Relaxed structures from a DFT study of interstitial H near the interface of amorphous HfO2 on monolayer WSe2

They can include metastable forms and reference structures, such as a clean host or a free molecule. Learned potentials proposed many of the starting structures, and made any amorphous part.

A periodic cell (H9Hf50O104Se32W16, net moment 1 μB), relaxed in r2SCAN+rVV10:
211
Lattice="13.1978 0 0 0 11.4296 0 0 0 20.1295" pbc="T T T"
Se 6.932 3.473 1.54
Se 8.602 6.375 1.529
Se 1.979 0.601 1.616
Se 8.607 0.626 1.568
Se 11.908 0.632 1.579
Se 5.288 0.66 1.551
Se 3.61 3.447 1.597
Se 0.337 3.478 1.574
Se 10.274 3.476 1.554
Se 1.98 6.346 1.59
Se 11.911 6.336 1.572
Se 5.254 6.352 1.55
Se 0.34 9.197 1.584
Se 6.966 9.243 1.567
Se 10.272 9.217 1.565
Se 3.598 9.253 1.611
W 5.293 2.52 3.248
W 8.61 2.547 3.209
W 0.333 5.382 3.247
W 3.624 5.38 3.227
W 6.949 5.404 3.177
W 10.245 5.391 3.208
W 11.894 8.239 3.244
W 5.279 8.28 3.201
W 8.616 8.272 3.216
W 10.269 11.109 3.241
W 6.921 11.154 3.242
W 1.962 2.514 3.26
W 11.89 2.529 3.25
W 1.978 8.248 3.26
W 0.322 11.09 3.273
W 3.684 11.141 3.267
Se 5.298 6.358 4.825
Se 1.992 0.612 4.936
Se 11.886 0.637 4.936
Se 8.6 0.653 4.893
Se 0.322 3.49 4.924
Se 3.608 3.481 4.89
Se 6.977 3.499 4.867
Se 10.234 3.504 4.892
Se 1.978 6.334 4.902
Se 8.587 6.348 4.853
Se 11.872 6.333 4.91
Se 0.332 9.182 4.933
Se 3.654 9.205 4.917
Se 6.942 9.21 4.877
Se 10.246 9.202 4.912
Se 5.361 0.69 5.002
H 2.929 5.833 7.027
H 5.88 6.648 7.029
O 5.273 3.489 7.211
H 8.496 7.079 7.29
H 8.454 1.07 7.351
H 0.392 0.382 7.5
O 3.549 6.127 7.711
O 0.148 10.897 7.718
O 0.983 2.127 7.763
Hf 5.85 1.757 7.896
O 11.013 2.475 7.873
O 6.179 6.303 7.887
O 8.415 7.747 7.989
O 4.005 0.983 8.207
O 8.102 1.344 8.22
O 2.845 9.427 8.192
O 13.119 5.066 8.51
Hf 12.729 3.189 8.612
O 1.067 7.7 8.551
Hf 5 4.736 8.729
O 11.962 8.674 8.913
O 6.07 11.251 8.903
O 10.708 6.419 9.024
Hf 2.41 1.919 9.089
Hf 3.02 7.562 9.1
Hf 0.685 9.688 9.105
O 3.198 3.826 9.193
Hf 10.036 8.279 9.292
O 5.073 8.606 9.296
Hf 4.117 10.513 9.267
Hf 10.034 2.053 9.475
Hf 6.849 7.484 9.466
O 5.917 2.902 9.565
O 8.819 3.768 9.584
Hf 12.758 6.726 9.558
O 8.131 9.216 9.842
O 9.893 11.244 9.758
O 2.132 11.424 9.792
Hf 7.812 11.217 9.882
O 0.856 2.925 10.24
O 6.532 5.454 10.194
O 4.179 6.165 10.174
O 11.82 1.323 10.326
O 11.316 3.63 10.355
Hf 9.933 5.208 10.587
O 1.695 6.256 10.609
O 2.28 9.058 10.626
O 8.801 7.041 10.705
O 8.347 1.507 10.927
O 13.1 10.571 10.933
Hf 7.291 3.381 10.971
Hf 2.345 4.369 11.024
O 3.207 2.107 11.118
O 13.145 8.021 11.201
O 10.507 8.977 11.212
O 4.305 10.779 11.339
O 11.589 6.074 11.392
Hf 11.207 11.074 11.382
O 6.407 7.86 11.566
O 7.082 10.522 11.669
Hf 12.668 2.635 11.84
Hf 1.748 11 11.83
Hf 5.252 6.088 11.899
O 8.853 4.371 12.096
Hf 1.743 7.749 12.136
Hf 8.463 8.741 12.067
O 6.313 1.911 12.256
Hf 4.412 1.298 12.427
O 0.878 4.233 12.4
O 3.764 4.724 12.365
O 6.319 4.441 12.523
O 3.842 7.825 12.459
Hf 5.283 9.375 12.606
O 0.789 1.24 12.663
Hf 11.713 7.651 12.664
O 11.271 1.226 12.761
O 9.37 10.674 12.873
Hf 7.641 0.52 13.144
O 1.384 9.505 13.167
O 2.981 0.166 13.367
O 11.792 3.708 13.355
O 9.747 8.04 13.491
O 0.452 7.098 13.605
O 11.91 9.547 13.643
O 5.619 11.305 13.621
O 8.574 2.249 13.737
O 7.153 8.941 13.694
Hf 7.855 4.228 13.913
O 3.704 2.495 13.973
O 7.981 6.228 14.095
O 5.24 6.32 14.064
Hf 0.043 5.054 14.151
O 11.45 6.194 14.156
Hf 10.538 2.406 14.262
Hf 4.298 4.37 14.428
Hf 1.897 1.534 14.477
O 2.685 5.601 14.588
O 4.802 9.01 14.628
O 0.7 3.124 14.842
Hf 10.234 10.049 14.792
O 6.254 3.869 15.068
O 9.603 4.25 15.128
Hf 6.647 7.547 15.1
Hf 0.346 9.413 15.054
O 7.707 11.356 15.108
Hf 9.755 6.49 15.16
O 10.213 0.664 15.303
Hf 3.499 7.292 15.27
O 1.235 11.243 15.446
Hf 5.626 10.737 15.574
O 2.057 8.595 15.78
O 10.173 8.351 15.927
O 11.94 10.329 16.007
O 11.511 2.599 16.105
O 13.162 5.189 16.164
O 7.961 6.843 16.443
O 5.199 7.108 16.414
O 2.304 2.081 16.479
O 4.234 3.989 16.52
O 6.078 1.132 16.646
O 6.687 9.351 16.593
O 12.882 8.025 16.831
O 4.015 11.073 16.814
Hf 8.316 0.773 16.946
O 8.141 2.853 16.862
Hf 0.252 3.215 16.907
Hf 11.409 0.578 17.143
Hf 6.208 3.398 17.07
O 10.223 5.827 17.08
O 2.952 6.585 17.082
O 9.625 10.597 17.142
Hf 10.1 3.723 17.267
Hf 1.961 0.149 17.419
O 0.095 1.19 17.6
Hf 1.683 8.011 17.839
Hf 10.813 8.899 17.794
Hf 12.377 6.117 17.916
O 9.973 1.679 17.999
O 6.457 5.141 18.038
Hf 3.226 3.124 18.091
O 11.908 4.092 18.173
Hf 4.741 6.482 18.241
Hf 8.17 6.434 18.337
O 1.391 9.955 18.317
Hf 5.096 0.51 18.442
O 1.429 3.777 18.369
O 7.325 0.051 18.544
O 8.875 8.372 18.589
Hf 7.087 9.431 18.566
O 5.239 2.591 18.651
O 11.742 10.541 18.696
O 3.126 1.136 18.792
O 9.011 4.572 18.919
O 0.805 6.619 18.884
O 11.268 7.4 18.934
O 6.465 7.495 18.907
O 3.605 8.091 18.919
H 12.678 10.424 18.945
O 3.638 4.971 19.142
O 5.259 10.083 19.14
H 4.103 8.922 19.156
H 2.72 5.287 19.265
H 8.509 3.99 19.507

A periodic cell (H9Hf50O104Se32W16, charge -1), relaxed in r2SCAN+rVV10:
211
Lattice="13.1978 0 0 0 11.4296 0 0 0 20.1295" pbc="T T T"
Se 6.987 3.537 1.533
Se 5.289 6.387 1.517
Se 2.025 0.679 1.629
Se 5.345 0.693 1.626
Se 8.656 0.672 1.587
Se 11.953 0.692 1.604
Se 0.392 3.537 1.591
Se 3.66 3.496 1.604
Se 10.329 3.544 1.559
Se 2.021 6.409 1.594
Se 11.96 6.403 1.574
Se 8.652 6.458 1.555
Se 0.384 9.272 1.588
Se 3.631 9.316 1.578
Se 7.03 9.303 1.556
Se 10.295 9.278 1.608
W 5.33 8.335 3.109
W 8.66 2.612 3.202
W 3.672 5.435 3.22
W 6.98 5.463 3.17
W 10.309 5.457 3.215
W 11.954 8.3 3.248
W 2.023 2.582 3.284
W 5.353 2.623 3.254
W 11.942 2.597 3.264
W 0.374 5.446 3.253
W 2.035 8.323 3.253
W 8.617 8.373 3.284
W 7.032 11.139 3.294
W 0.386 11.159 3.29
W 3.685 11.161 3.285
W 10.307 11.182 3.275
Se 5.349 6.463 4.799
Se 5.377 0.727 4.947
Se 8.665 0.735 4.923
Se 0.373 3.56 4.939
Se 3.679 3.557 4.913
Se 7.035 3.591 4.854
Se 10.278 3.571 4.896
Se 2.03 6.403 4.888
Se 8.627 6.398 4.854
Se 11.925 6.402 4.923
Se 0.396 9.244 4.942
Se 3.75 9.231 4.899
Se 10.315 9.267 4.935
Se 2.042 0.675 4.958
Se 11.942 0.705 4.95
Se 7.106 9.345 5.106
H 8.183 10.028 6.173
H 5.837 6.63 7.023
H 2.881 5.775 7.062
O 5.439 3.424 7.257
H 8.481 6.999 7.305
H 0.364 0.359 7.527
O 3.532 6.088 7.707
O 0.121 10.867 7.724
O 0.946 2.081 7.766
O 10.98 2.497 7.822
O 6.134 6.287 7.883
O 8.396 7.675 7.994
Hf 5.963 1.705 8.054
O 2.812 9.381 8.191
O 4.022 0.954 8.274
O 7.967 1.352 8.45
O 13.101 5.037 8.498
O 1.04 7.667 8.545
Hf 12.692 3.161 8.614
Hf 4.993 4.69 8.715
O 11.938 8.639 8.905
O 6.027 11.125 8.922
O 10.684 6.388 9.026
Hf 2.397 1.884 9.077
O 3.169 3.788 9.138
Hf 2.99 7.512 9.109
Hf 0.654 9.651 9.107
Hf 9.922 2.008 9.345
Hf 10.007 8.256 9.286
O 5.006 8.517 9.328
Hf 4.074 10.472 9.275
Hf 6.829 7.458 9.463
O 8.771 3.736 9.595
Hf 12.735 6.691 9.557
O 5.813 2.881 9.685
O 9.869 11.197 9.707
O 8.105 9.179 9.834
O 2.095 11.394 9.799
Hf 7.806 11.209 9.856
O 0.839 2.909 10.232
O 6.49 5.456 10.18
O 4.079 6.038 10.208
O 11.75 1.326 10.267
O 11.298 3.633 10.326
Hf 9.918 5.176 10.589
O 1.637 6.238 10.605
O 2.251 9.037 10.623
O 8.787 7.015 10.716
O 13.049 10.568 10.928
Hf 7.291 3.312 11.005
Hf 2.357 4.356 10.994
O 8.374 1.435 11.081
O 3.177 2.101 11.117
O 13.118 8.017 11.193
O 10.484 8.964 11.204
O 4.286 10.754 11.343
Hf 11.154 11.095 11.337
O 11.567 6.059 11.396
O 6.385 7.827 11.572
O 7.062 10.482 11.672
Hf 12.631 2.637 11.802
Hf 1.691 10.987 11.828
Hf 5.226 6.054 11.89
O 8.847 4.333 12.108
Hf 1.719 7.733 12.131
Hf 8.441 8.727 12.054
O 6.279 1.894 12.284
Hf 4.379 1.271 12.416
O 0.871 4.226 12.378
O 3.75 4.675 12.384
O 6.322 4.424 12.515
O 3.818 7.796 12.451
Hf 5.274 9.354 12.595
O 0.753 1.234 12.655
O 11.248 1.231 12.733
Hf 11.691 7.647 12.654
O 9.368 10.654 12.866
Hf 7.633 0.508 13.11
O 1.355 9.487 13.165
O 11.775 3.702 13.336
O 2.943 0.15 13.354
O 9.731 8.033 13.492
O 0.437 7.078 13.597
O 5.601 11.28 13.614
O 7.142 8.92 13.696
O 11.899 9.514 13.673
O 8.549 2.238 13.786
Hf 7.842 4.215 13.922
O 3.687 2.462 13.981
Hf 0.029 5.037 14.126
O 7.971 6.216 14.09
O 11.436 6.185 14.15
O 5.224 6.296 14.061
Hf 10.524 2.394 14.245
Hf 4.275 4.345 14.426
Hf 1.869 1.52 14.461
O 2.673 5.581 14.597
O 4.794 8.985 14.624
O 0.682 3.115 14.83
Hf 10.214 10.03 14.781
O 6.235 3.869 15.071
O 9.598 4.25 15.129
Hf 6.634 7.526 15.091
Hf 0.326 9.388 15.065
O 7.708 11.334 15.098
Hf 9.745 6.484 15.152
O 10.228 0.646 15.284
Hf 3.494 7.273 15.265
O 1.21 11.231 15.441
Hf 5.63 10.719 15.559
O 2.057 8.583 15.773
O 10.151 8.342 15.93
O 11.918 10.297 16.035
O 11.499 2.594 16.092
O 13.151 5.178 16.148
O 7.947 6.821 16.44
O 5.192 7.089 16.415
O 2.281 2.073 16.471
O 4.218 3.967 16.522
O 6.066 1.125 16.625
O 6.681 9.339 16.596
O 12.89 8.006 16.808
O 4.008 11.062 16.8
Hf 8.3 0.774 16.925
O 8.125 2.857 16.86
Hf 0.239 3.21 16.893
Hf 11.395 0.575 17.132
Hf 6.194 3.397 17.072
O 10.218 5.828 17.078
O 2.95 6.575 17.086
O 9.602 10.599 17.141
Hf 10.09 3.722 17.255
Hf 1.946 0.14 17.404
O 0.08 1.182 17.594
Hf 1.681 8.002 17.831
Hf 10.804 8.906 17.785
Hf 12.371 6.114 17.896
O 9.959 1.68 17.981
O 6.442 5.136 18.047
Hf 3.209 3.112 18.086
O 11.899 4.088 18.16
Hf 4.737 6.481 18.249
Hf 8.164 6.434 18.333
O 1.379 9.946 18.301
Hf 5.083 0.499 18.417
O 1.415 3.768 18.361
O 7.311 0.062 18.529
O 5.229 2.574 18.65
O 8.877 8.367 18.578
Hf 7.097 9.439 18.567
O 11.709 10.555 18.707
O 3.115 1.122 18.779
O 9.007 4.575 18.916
O 0.8 6.609 18.871
O 11.278 7.41 18.919
O 6.466 7.503 18.901
O 3.603 8.098 18.911
H 12.639 10.444 18.976
O 3.623 4.963 19.132
H 4.103 8.928 19.148
O 5.264 10.087 19.143
H 2.705 5.281 19.246
H 8.51 4 19.514

A periodic cell (H9Hf50O104Se32W16, charge +1), relaxed in r2SCAN+rVV10:
211
Lattice="13.1978 0 0 0 11.4296 0 0 0 20.1295" pbc="T T T"
Se 8.697 0.705 1.547
Se 7.013 3.541 1.548
Se 8.684 6.422 1.538
Se 2.066 0.677 1.632
Se 5.364 0.708 1.62
Se 12.01 0.71 1.584
Se 0.44 3.544 1.585
Se 3.701 3.514 1.611
Se 10.367 3.546 1.566
Se 2.07 6.415 1.604
Se 5.332 6.406 1.574
Se 12.012 6.391 1.564
Se 0.452 9.268 1.585
Se 3.699 9.303 1.617
Se 7.037 9.291 1.569
Se 10.357 9.278 1.642
W 8.688 2.607 3.213
W 3.701 5.434 3.249
W 7.035 5.454 3.197
W 10.342 5.465 3.217
W 5.37 8.341 3.222
W 8.629 8.29 3.236
W 7.062 11.187 3.244
W 2.063 2.585 3.285
W 5.38 2.622 3.264
W 11.995 2.602 3.262
W 0.42 5.444 3.259
W 2.083 8.323 3.277
W 12.06 8.262 3.251
W 0.42 11.157 3.291
W 3.724 11.172 3.3
W 10.345 11.265 3.251
Se 5.374 6.41 4.841
Se 10.352 9.275 4.754
Se 5.416 0.721 4.938
Se 8.682 0.739 4.921
Se 3.71 3.547 4.932
Se 0.421 3.56 4.944
Se 7.062 3.576 4.876
Se 10.32 3.57 4.895
Se 2.064 6.401 4.916
Se 8.67 6.38 4.876
Se 11.974 6.378 4.935
Se 3.746 9.255 4.946
Se 7.013 9.276 4.908
Se 2.07 0.684 4.967
Se 11.988 0.724 4.954
Se 0.449 9.252 4.961
H 10.4 9.281 6.24
H 5.765 6.705 7.074
O 5.458 3.438 7.269
H 2.75 5.616 7.307
H 8.491 6.989 7.369
H 0.347 0.345 7.56
O 3.509 6.073 7.696
O 0.098 10.843 7.699
O 0.921 2.079 7.768
O 10.965 2.493 7.828
O 6.104 6.327 7.898
O 8.398 7.723 7.992
Hf 5.945 1.728 8.118
O 2.817 9.379 8.173
O 4.004 0.964 8.268
O 7.952 1.349 8.456
O 13.09 5.041 8.473
O 1.023 7.676 8.544
Hf 12.673 3.165 8.633
Hf 4.984 4.711 8.735
O 11.906 8.639 8.894
O 10.664 6.379 9.034
O 6.009 11.137 8.951
Hf 2.378 1.892 9.085
O 3.157 3.798 9.134
Hf 2.977 7.525 9.12
Hf 0.629 9.65 9.126
Hf 9.991 8.242 9.348
O 4.991 8.523 9.341
Hf 4.05 10.48 9.283
Hf 9.909 2.015 9.364
Hf 6.811 7.484 9.493
O 8.759 3.744 9.609
Hf 12.724 6.684 9.56
O 5.787 2.903 9.72
O 9.855 11.207 9.722
O 2.071 11.395 9.786
O 8.093 9.189 9.857
Hf 7.793 11.22 9.889
O 0.828 2.923 10.239
O 6.478 5.479 10.183
O 4.057 6.039 10.222
O 11.733 1.34 10.287
O 11.294 3.646 10.332
Hf 9.912 5.176 10.612
O 1.614 6.242 10.603
O 2.249 9.037 10.606
O 8.782 7.022 10.744
O 13.041 10.583 10.932
Hf 7.288 3.326 11.031
Hf 2.346 4.365 11.006
O 8.365 1.448 11.093
O 3.156 2.095 11.117
O 13.107 8.036 11.181
O 10.479 8.979 11.234
O 11.564 6.076 11.4
O 4.248 10.765 11.354
Hf 11.147 11.107 11.359
O 6.369 7.84 11.585
O 7.042 10.495 11.691
Hf 12.624 2.65 11.824
Hf 1.692 11.015 11.833
Hf 5.209 6.062 11.904
O 8.846 4.33 12.128
Hf 1.703 7.747 12.129
Hf 8.426 8.742 12.087
O 6.27 1.91 12.3
Hf 4.367 1.292 12.432
O 0.864 4.237 12.392
O 3.742 4.673 12.397
O 6.324 4.446 12.525
O 3.798 7.803 12.453
Hf 5.247 9.368 12.601
O 0.745 1.249 12.667
Hf 11.684 7.661 12.664
O 11.243 1.238 12.758
O 9.35 10.665 12.884
Hf 7.62 0.522 13.13
O 1.349 9.507 13.161
O 2.933 0.169 13.37
O 11.77 3.712 13.358
O 9.723 8.05 13.517
O 0.427 7.099 13.601
O 5.582 11.296 13.618
O 7.12 8.936 13.71
O 11.89 9.534 13.675
O 8.539 2.247 13.809
Hf 7.833 4.223 13.942
O 3.674 2.477 13.998
Hf 0.026 5.053 14.146
O 7.965 6.226 14.096
O 5.202 6.304 14.067
O 11.43 6.2 14.161
Hf 10.516 2.403 14.266
Hf 4.253 4.36 14.445
Hf 1.859 1.536 14.477
O 2.647 5.596 14.609
O 4.766 9 14.625
Hf 10.21 10.038 14.795
O 0.677 3.134 14.856
O 6.218 3.88 15.082
Hf 6.614 7.528 15.083
Hf 0.32 9.417 15.06
O 7.687 11.338 15.113
O 9.592 4.263 15.152
Hf 9.737 6.496 15.163
O 10.195 0.658 15.321
Hf 3.467 7.291 15.272
O 1.204 11.244 15.456
Hf 5.609 10.731 15.554
O 2.026 8.594 15.795
O 10.148 8.352 15.948
O 11.913 10.315 16.04
O 11.492 2.599 16.116
O 13.133 5.194 16.173
O 7.93 6.846 16.438
O 5.17 7.104 16.413
O 2.277 2.08 16.494
O 4.207 3.989 16.545
O 6.054 1.138 16.632
O 6.657 9.339 16.583
O 3.999 11.063 16.817
Hf 8.3 0.78 16.928
O 8.118 2.864 16.881
Hf 0.228 3.224 16.915
O 12.859 8.021 16.86
Hf 6.182 3.393 17.076
O 10.183 5.845 17.113
O 2.931 6.592 17.1
Hf 11.387 0.58 17.156
O 9.597 10.598 17.18
Hf 10.082 3.727 17.273
Hf 1.934 0.149 17.422
O 0.074 1.191 17.618
Hf 10.806 8.906 17.801
Hf 12.357 6.128 17.925
Hf 1.663 8.013 17.854
O 9.953 1.689 18.009
Hf 3.202 3.116 18.098
O 6.439 5.137 18.054
O 11.886 4.103 18.189
Hf 4.728 6.481 18.236
Hf 8.162 6.43 18.314
O 1.372 9.958 18.343
Hf 5.077 0.498 18.412
O 1.409 3.772 18.39
O 7.303 0.057 18.532
Hf 7.088 9.43 18.524
O 8.864 8.366 18.614
O 5.222 2.573 18.669
O 11.732 10.547 18.725
O 3.109 1.124 18.802
O 8.991 4.572 18.947
O 0.788 6.62 18.91
O 6.453 7.501 18.912
H 12.682 10.422 18.916
O 11.262 7.415 18.968
O 3.595 8.089 18.952
O 3.616 4.977 19.159
H 2.691 5.292 19.228
H 4.106 8.921 19.158
O 5.273 10.095 19.18
H 8.43 3.976 19.461

A periodic cell (H9Hf50O104Se32W16, net moment 1 μB), relaxed in r2SCAN+rVV10:
211
Lattice="13.1978 0 0 0 11.4296 0 0 0 20.1295" pbc="T T T"
Se 2.018 0.663 1.643
Se 5.323 0.694 1.624
Se 8.668 0.673 1.578
Se 11.955 0.677 1.622
Se 0.388 3.527 1.605
Se 3.654 3.5 1.621
Se 6.982 3.525 1.555
Se 10.327 3.526 1.576
Se 2.02 6.403 1.615
Se 5.293 6.395 1.576
Se 8.653 6.419 1.559
Se 11.96 6.394 1.599
Se 0.386 9.252 1.622
Se 3.651 9.292 1.63
Se 7.014 9.277 1.588
Se 10.317 9.264 1.612
W 8.655 2.59 3.224
W 6.992 5.444 3.201
W 10.299 5.438 3.233
W 5.332 8.325 3.227
W 2.017 2.569 3.297
W 5.341 2.607 3.268
W 11.94 2.583 3.281
W 0.377 5.434 3.275
W 3.659 5.426 3.254
W 2.035 8.304 3.292
W 8.648 8.312 3.254
W 11.948 8.285 3.286
W 0.383 11.146 3.314
W 3.682 11.165 3.31
W 7.012 11.176 3.257
W 10.299 11.17 3.284
Se 5.336 6.399 4.846
Se 8.645 0.711 4.928
Se 3.669 3.537 4.935
Se 10.274 3.55 4.916
Se 7.026 3.564 4.876
Se 2.021 6.386 4.929
Se 8.632 6.38 4.877
Se 11.922 6.373 4.946
Se 6.985 9.258 4.911
Se 10.286 9.252 4.936
Se 2.032 0.672 4.984
Se 5.375 0.712 4.95
Se 11.933 0.692 4.968
Se 0.372 3.545 4.956
Se 0.39 9.234 4.972
Se 3.707 9.242 4.951
H 5.718 6.692 7.073
H 10.131 9.249 7.153
O 5.437 3.435 7.263
H 2.714 5.624 7.324
H 8.449 6.854 7.379
H 0.367 0.374 7.548
O 3.484 6.065 7.707
O 0.135 10.87 7.704
O 0.936 2.094 7.772
O 10.98 2.505 7.825
O 6.054 6.318 7.901
O 8.359 7.57 8.021
Hf 5.953 1.723 8.091
O 2.814 9.393 8.185
O 4.011 0.968 8.27
O 7.962 1.359 8.444
O 13.104 5.054 8.486
O 1.053 7.673 8.55
Hf 12.684 3.18 8.63
Hf 4.974 4.697 8.733
O 11.975 8.65 8.919
O 6.022 11.138 8.922
O 10.689 6.42 9.017
Hf 2.387 1.892 9.087
O 3.15 3.802 9.141
Hf 2.998 7.527 9.127
Hf 0.665 9.661 9.106
Hf 10.016 8.302 9.218
O 4.992 8.532 9.337
Hf 4.072 10.482 9.281
Hf 9.923 2.024 9.359
Hf 6.823 7.455 9.482
O 8.766 3.753 9.591
Hf 12.735 6.708 9.565
O 5.794 2.889 9.706
O 9.869 11.217 9.712
O 8.098 9.189 9.79
O 2.092 11.402 9.801
Hf 7.807 11.217 9.855
O 0.833 2.923 10.243
O 6.487 5.45 10.181
O 4.08 6.047 10.223
O 11.746 1.341 10.283
O 11.291 3.65 10.325
Hf 9.905 5.209 10.58
O 1.638 6.245 10.616
O 2.259 9.041 10.624
O 8.766 7.026 10.72
O 13.053 10.58 10.929
Hf 7.294 3.33 11.011
Hf 2.349 4.362 11.012
O 8.374 1.451 11.077
O 3.171 2.111 11.121
O 13.12 8.025 11.204
O 10.478 8.976 11.179
O 4.285 10.769 11.346
Hf 11.154 11.098 11.343
O 11.56 6.07 11.394
O 6.377 7.834 11.574
O 7.073 10.486 11.665
Hf 12.623 2.647 11.814
Hf 1.69 11.004 11.833
Hf 5.224 6.058 11.902
Hf 8.451 8.729 12.038
O 8.849 4.345 12.106
Hf 1.718 7.741 12.139
O 6.283 1.905 12.289
Hf 4.381 1.285 12.421
O 0.867 4.238 12.393
O 3.75 4.678 12.396
O 6.325 4.434 12.525
O 3.814 7.801 12.463
Hf 5.273 9.362 12.591
O 0.754 1.249 12.665
O 11.253 1.235 12.749
Hf 11.687 7.655 12.651
O 9.376 10.666 12.866
Hf 7.639 0.516 13.105
O 1.357 9.502 13.169
O 2.945 0.163 13.36
O 11.777 3.708 13.354
O 9.732 8.045 13.488
O 0.436 7.095 13.612
O 5.606 11.289 13.606
O 7.143 8.926 13.688
O 11.898 9.527 13.665
O 8.555 2.244 13.789
Hf 7.848 4.219 13.925
O 3.69 2.471 13.993
Hf 0.029 5.049 14.142
O 7.977 6.221 14.091
O 5.223 6.302 14.066
O 11.436 6.195 14.154
Hf 10.527 2.396 14.257
Hf 4.275 4.353 14.437
Hf 1.872 1.531 14.469
O 2.673 5.592 14.608
O 4.793 8.997 14.621
O 0.69 3.13 14.849
Hf 10.217 10.036 14.775
O 6.239 3.876 15.078
O 9.602 4.255 15.143
Hf 6.633 7.533 15.076
Hf 0.329 9.401 15.056
O 7.708 11.337 15.097
Hf 9.746 6.49 15.155
O 10.212 0.652 15.309
Hf 3.49 7.288 15.266
O 1.214 11.238 15.448
Hf 5.631 10.731 15.546
O 2.045 8.588 15.787
O 10.152 8.35 15.93
O 11.92 10.307 16.03
O 11.505 2.595 16.108
O 13.145 5.189 16.167
O 7.943 6.84 16.436
O 5.19 7.107 16.412
O 2.288 2.075 16.485
O 4.222 3.979 16.537
O 6.071 1.131 16.624
O 6.679 9.344 16.583
O 12.873 8.015 16.842
O 4.013 11.063 16.803
Hf 8.31 0.772 16.922
O 8.132 2.857 16.874
Hf 0.241 3.218 16.907
Hf 11.399 0.574 17.145
Hf 6.198 3.391 17.072
O 10.199 5.838 17.097
O 2.949 6.586 17.093
O 9.608 10.597 17.171
Hf 10.093 3.722 17.264
Hf 1.946 0.143 17.411
O 0.085 1.185 17.608
Hf 1.678 8.006 17.845
Hf 10.816 8.904 17.785
Hf 12.368 6.122 17.917
O 9.966 1.683 17.997
O 6.45 5.135 18.048
Hf 3.215 3.111 18.092
O 11.897 4.096 18.179
Hf 4.74 6.479 18.234
Hf 8.172 6.43 18.316
O 1.388 9.951 18.328
Hf 5.087 0.493 18.407
O 1.422 3.768 18.38
O 7.313 0.055 18.528
Hf 7.096 9.43 18.534
O 8.874 8.365 18.599
O 5.234 2.567 18.659
O 11.736 10.543 18.712
O 3.12 1.119 18.792
O 9.005 4.572 18.934
O 0.8 6.615 18.895
O 11.271 7.412 18.946
O 6.464 7.498 18.908
O 3.604 8.085 18.944
H 12.68 10.423 18.933
O 3.634 4.968 19.151
H 2.712 5.284 19.242
H 4.109 8.916 19.163
O 5.275 10.089 19.166
H 8.468 3.982 19.48
